Relaxed crystal structures

Sm2O2Te (I4/mmm), relaxed in r2SCAN:
{"group": "I4/mmm", "cell": {"a": 4.009, "c": 12.753}, "sites": [["Sm", "4e", 0, 0, 0.3389], ["O", "4d", 0, 0.5, 0.25], ["Te", "2a", 0, 0, 0]]}

Sm2O2Se (P-3m1), relaxed in r2SCAN:
{"group": "P-3m1", "cell": {"a": 3.941, "c": 6.951}, "sites": [["Sm", "2d", "1/3", "2/3", 0.2896], ["O", "2d", "1/3", "2/3", 0.6252], ["Se", "1a", 0, 0, 0]]}

Sm2ONCl (P3m1), relaxed in r2SCAN:
{"group": "P3m1", "cell": {"a": 3.938, "c": 7.062}, "sites": [["Sm", "1b", "1/3", "2/3", 0.305], ["Sm", "1c", "2/3", "1/3", 0.6917], ["O", "1b", "1/3", "2/3", 0.6462], ["N", "1c", "2/3", "1/3", 0.3743], ["Cl", "1a", 0, 0, -0.0107]]}

SmThN2Cl (P3m1), relaxed in r2SCAN:
{"group": "P3m1", "cell": {"a": 4.006, "c": 7.194}, "sites": [["Sm", "1b", "1/3", "2/3", 0.295], ["Th", "1c", "2/3", "1/3", 0.678], ["N", "1b", "1/3", "2/3", 0.6299], ["N", "1c", "2/3", "1/3", 0.3652], ["Cl", "1a", 0, 0, -0.008]]}

SmThN2Br (P3m1), relaxed in r2SCAN:
{"group": "P3m1", "cell": {"a": 4.019, "c": 7.531}, "sites": [["Sm", "1b", "1/3", "2/3", 0.315], ["Th", "1c", "2/3", "1/3", 0.6804], ["N", "1b", "1/3", "2/3", 0.6351], ["N", "1c", "2/3", "1/3", 0.3818], ["Br", "1a", 0, 0, 0.004]]}

SmBO3 (C2/c), relaxed in r2SCAN:
{"group": "C2/c", "cell": {"a": 11.588, "b": 6.698, "c": 9.732, "beta": 113.02}, "sites": [["Sm", "4c", 0.25, 0.25, 0], ["Sm", "8f", 0.0857, 0.2567, 0.4993], ["B", "8f", 0.1179, 0.0357, 0.2471], ["B", "4e", 0, 0.6805, 0.25], ["O", "8f", 0.1255, 0.0904, 0.1073], ["O", "8f", 0.2193, 0.0897, 0.3864], ["O", "8f", 0.0473, 0.5707, 0.389], ["O", "8f", 0.3948, 0.3113, 0.2523], ["O", "4e", 0, 0.1291, 0.25]]}

SmHfN2Cl (P3m1), relaxed in r2SCAN:
{"group": "P3m1", "cell": {"a": 3.722, "c": 7.49}, "sites": [["Sm", "1b", "1/3", "2/3", 0.305], ["Hf", "1c", "2/3", "1/3", 0.6659], ["N", "1b", "1/3", "2/3", 0.672], ["N", "1c", "2/3", "1/3", 0.4019], ["Cl", "1a", 0, 0, 0.0384]]}

Sm2ONBr (P3m1), relaxed in r2SCAN:
{"group": "P3m1", "cell": {"a": 3.955, "c": 7.394}, "sites": [["Sm", "1b", "1/3", "2/3", 0.323], ["Sm", "1c", "2/3", "1/3", 0.6916], ["O", "1b", "1/3", "2/3", 0.6489], ["N", "1c", "2/3", "1/3", 0.3886], ["Br", "1a", 0, 0, 0.0007]]}

Sm2O2S (P-3m1), relaxed in r2SCAN:
{"group": "P-3m1", "cell": {"a": 3.905, "c": 6.744}, "sites": [["Sm", "2d", "1/3", "2/3", 0.2817], ["O", "2d", "1/3", "2/3", 0.6289], ["S", "1a", 0, 0, 0]]}

SmThN2Br (Cmcm), relaxed in r2SCAN:
{"group": "Cmcm", "cell": {"a": 5.808, "b": 13.232, "c": 5.811}, "sites": [["Th", "4c", 0, 0.08, 0.25], ["Sm", "4c", 0, 0.4215, 0.25], ["Br", "4c", 0, 0.7487, 0.25], ["N", "8e", 0.2427, 0, 0]]}

SmThN2Br (P2/m), relaxed in r2SCAN:
{"group": "P2/m", "cell": {"a": 6.931, "b": 4.016, "c": 7.558, "beta": 89.99}, "sites": [["Th", "2m", 0.3314, 0, 0.3178], ["Sm", "2n", 0.8342, 0.5, 0.3168], ["N", "2m", 0.6628, 0, 0.3764], ["N", "2n", 0.1706, 0.5, 0.3701], ["Br", "1a", 0, 0, 0], ["Br", "1e", 0.5, 0.5, 0]]}
